Relaxed surfaces of NaSr4B3N6 (Im-3m)

Miller indices refer to the conventional cell with roughly a = 7.5 Å. A slab's termination, or an adsorbate's site, needn't be the most stable one. Unless it was free, the lattice is the bulk crystal's, which may come from another functional.

A (211) slab (12 B, 24 N, 4 Na and 16 Sr atoms), relaxed in PBEsol:
56
Lattice="6.4825 0 0 0 10.586 0 0 0 28.7218" pbc="T T F"
Sr 1.339 8.413 7.716
B 4.325 7.57 8.429
N 5.602 7.975 8.401
N 3.112 7.072 8.711
N 1.213 10.511 8.772
Sr 5.443 10.313 9.732
B 2.106 0.027 9.754
Na 2.182 5.377 9.857
Sr 5.622 5.671 9.939
N 2.978 0.079 10.799
N 0.782 3.793 10.804
B 0.012 2.773 11.235
N 0.858 6.95 11.161
Sr 3.158 8.034 11.221
Sr 3.222 2.564 11.348
B 0.047 7.959 11.494
N 3.743 5.238 11.584
N 5.733 1.776 11.749
N 5.697 8.938 11.882
Sr 1.04 0.058 12.742
Na 4.331 0.033 12.79
B 4.409 5.278 12.759
Sr 1.19 5.259 12.944
N 2.92 1.749 13.729
N 2.899 8.89 13.733
N 5.062 5.321 13.937
B 2.147 7.964 14.349
B 2.175 2.671 14.373
Sr 5.42 2.668 14.368
Sr 5.384 7.961 14.353
N 5.743 0.028 14.785
N 1.422 3.597 14.989
N 1.402 7.042 14.993
Sr 3.131 10.552 15.778
Na 6.474 5.326 15.931
Sr 3.282 5.351 15.979
B 6.395 10.571 15.963
N 5.108 3.645 16.84
N 5.071 7.069 16.973
N 0.579 10.531 17.137
B 4.275 2.666 17.228
Sr 1.1 7.857 17.373
Sr 1.164 2.741 17.5
B 4.31 8.066 17.487
N 3.463 1.657 17.561
N 1.344 5.372 17.922
N 3.54 9.086 17.917
Sr 5.182 0.378 18.783
Na 2.14 0.084 18.865
Sr 5.361 5.02 18.99
B 2.216 5.32 18.967
N 3.109 5.218 19.95
N 1.21 1.779 20.011
B 6.479 2.277 20.293
N 5.203 2.682 20.32
Sr 2.982 3.12 21.006

A (100) slab (9 B, 18 N, 3 Na and 12 Sr atoms), relaxed in PBEsol:
42
Lattice="7.4854 0 0 0 7.4854 0 0 0 26.6281" pbc="T T F"
Sr 5.437 2.049 8.099
Sr 2.049 5.437 8.099
N 3.743 3.743 8.176
B 3.743 3.743 9.523
Na 0 0 9.626
B 3.743 0 9.596
N 5.071 0.205 9.628
N 7.28 2.415 9.628
B 0 3.743 9.596
N 0.205 5.071 9.628
N 2.415 7.28 9.628
N 3.743 3.743 10.869
Sr 1.9 1.9 11.235
Sr 5.586 5.586 11.235
Sr 5.638 1.847 11.622
Sr 1.847 5.638 11.622
N 0 0 11.97
B 0 0 13.314
B 3.743 0 13.314
N 3.743 1.345 13.314
B 0 3.743 13.314
N 1.345 3.743 13.314
Na 3.743 3.743 13.314
N 6.14 3.743 13.314
N 3.743 6.14 13.314
N 0 0 14.658
Sr 1.847 1.847 15.006
Sr 5.638 5.638 15.006
Sr 5.586 1.9 15.393
Sr 1.9 5.586 15.393
N 3.743 3.743 15.759
Na 0 0 17.002
B 3.743 0 17.032
N 2.415 0.205 17.001
N 0.205 2.415 17.001
B 0 3.743 17.032
N 7.28 5.071 17.001
N 5.071 7.28 17.001
B 3.743 3.743 17.105
Sr 2.049 2.049 18.529
N 3.743 3.743 18.453
Sr 5.437 5.437 18.529

A (110) slab (6 B, 12 N, 2 Na and 8 Sr atoms), relaxed in PBEsol with the first 12 atoms held:
28
Lattice="6.4825 0 0 -2.1608 6.1118 0 0 0 24.2905" pbc="T T F"
Sr 1.08 1.528 10.346
B 4.322 1.528 10.346
B 0 4.584 10.346
Sr 3.241 4.584 10.346
N 3.545 2.077 11.298
N 0.777 4.035 11.298
B 0 0 12.993
Sr 3.241 0 12.993
N 0.777 1.098 12.993
Sr -1.08 3.056 12.993
Na 2.161 3.056 12.993
N 3.545 5.014 12.993
Na 0 0 7.66
B 2.161 3.056 7.717
N 1.379 1.95 7.778
N 2.943 4.161 7.778
Sr 3.241 0 7.861
Sr -1.08 3.056 7.861
N 5.051 1.012 9.311
N -0.729 5.1 9.311
N 3.489 2.117 14.579
N 0.833 3.995 14.579
B 4.352 1.507 15.421
B -0.03 4.605 15.421
Sr 1.064 1.505 15.684
Sr 3.257 4.607 15.684
N 5.248 0.873 16.161
N -0.926 5.239 16.161

A (210) slab (21 B, 42 N, 7 Na and 28 Sr atoms), relaxed in PBEsol with the first 50 atoms held:
98
Lattice="7.4854 0 0 0 16.7379 0 0 0 29.9933" pbc="T T F"
N 0 8.84 12.12
N 0 14.463 12.251
B 0 1.674 12.721
N 1.345 1.674 12.721
Na 3.743 1.674 12.721
N 6.14 1.674 12.721
B 0 10.043 12.721
B 3.743 10.043 12.721
N 0 5.623 13.192
N 0 11.246 13.323
Sr 1.871 7.532 13.558
Sr 5.614 7.532 13.558
Sr 1.871 15.901 13.558
Sr 5.614 15.901 13.558
N 3.743 3.818 13.794
N 3.743 9.441 13.924
B 0 5.021 14.395
B 3.743 5.021 14.395
Na 0 13.39 14.395
N 2.398 13.39 14.395
B 3.743 13.39 14.395
N 5.088 13.39 14.395
N 3.743 0.601 14.866
N 3.743 6.224 14.997
Sr 1.871 2.511 15.232
Sr 5.614 2.511 15.232
Sr 1.871 10.88 15.232
Sr 5.614 10.88 15.232
N 0 15.535 15.467
N 0 4.42 15.598
B 0 0 16.069
B 3.743 0 16.069
B 0 8.369 16.069
N 1.345 8.369 16.069
Na 3.743 8.369 16.069
N 6.14 8.369 16.069
N 0 12.318 16.54
N 0 1.203 16.67
Sr 1.871 5.858 16.906
Sr 5.614 5.858 16.906
Sr 1.871 14.227 16.906
Sr 5.614 14.227 16.906
N 3.743 10.514 17.141
N 3.743 16.136 17.272
Na 0 3.348 17.743
N 2.398 3.348 17.743
B 3.743 3.348 17.743
N 5.088 3.348 17.743
B 0 11.717 17.743
B 3.743 11.717 17.743
Na 0 0.454 7.272
B 3.743 16.326 7.735
N 2.393 16.287 7.822
N 5.093 16.287 7.822
Sr 1.831 14.109 8.608
Sr 5.654 14.109 8.608
N 0 1.915 9.032
B 0 11.592 9.437
Na 3.743 11.665 9.434
N 1.353 11.609 9.489
N 6.132 11.609 9.489
B 0 3.121 9.62
N 0 15.384 9.73
Sr 1.762 0.611 9.987
Sr 5.724 0.611 9.987
N 0 4.258 10.33
N 3.743 13.833 10.32
Sr 1.861 9.238 10.457
Sr 5.624 9.238 10.457
Na 0 6.5 10.816
B 3.743 15.045 10.94
B 0 14.925 10.999
B 3.743 6.834 11.072
N 2.394 6.869 11.122
N 5.091 6.869 11.122
N 3.743 10.593 11.479
N 3.743 16.226 11.574
Sr 1.775 4.326 11.944
Sr 5.71 4.326 11.944
Sr 1.867 12.575 11.96
Sr 5.618 12.575 11.96
N 3.743 13.042 17.944
N 3.743 7.225 18.23
Sr 1.841 0.84 18.423
Sr 5.645 0.84 18.423
Sr 1.82 9.253 18.651
Sr 5.666 9.253 18.651
N 0 5.362 18.762
N 0 10.911 18.794
B 0 6.659 19.19
B 3.743 6.419 19.324
N 0 7.922 19.539
N 0 16.603 19.662
B 0 1.081 20.225
Sr 1.73 4.283 20.166
Sr 5.755 4.283 20.166
N 0 2.437 20.268
N 3.743 5.528 20.324
